Relaxed structures from a DFT study of the aqueous cleavage of the Si-H bond of SiH(SiH3)2-H (a cluster model of silicon) by water; no further explicit waters

They can include metastable forms and fragments. Learned potentials proposed many of the starting structures.

The reactants' complex (10 H, 1 O and 3 Si atoms, singlet), relaxed in B3LYP-D4 in a continuum of water:
14
pbc="F F F"
Si 1.565 0.639 -1.208
Si 0.595 0.813 0.923
Si -1.747 0.755 0.78
H 1.017 2.096 1.551
O -0.185 -2.983 -0.138
H 3.049 0.686 -1.132
H 1.1 1.756 -2.073
H 1.167 -0.644 -1.847
H 1.076 -0.3 1.786
H -2.235 1.872 -0.072
H -2.372 0.877 2.124
H -2.191 -0.529 0.171
H 0.191 -2.498 -0.889
H -1.031 -2.539 0.027

The products' complex (10 H, 1 O and 3 Si atoms, singlet), relaxed in B3LYP-D4 in a continuum of water:
14
pbc="F F F"
Si -0.169 -0.044 -2.101
Si -0.557 -0.925 0.049
Si 1.405 -0.787 1.344
H -0.683 2.656 1.307
O -1.849 -0.166 0.798
H -1.384 -0.141 -2.954
H 0.224 1.388 -2.009
H 0.936 -0.793 -2.759
H -0.979 -2.346 -0.066
H 2.498 -1.55 0.682
H 1.836 0.63 1.48
H 1.195 -1.346 2.707
H -0.716 2.638 0.546
H -1.758 0.784 0.975
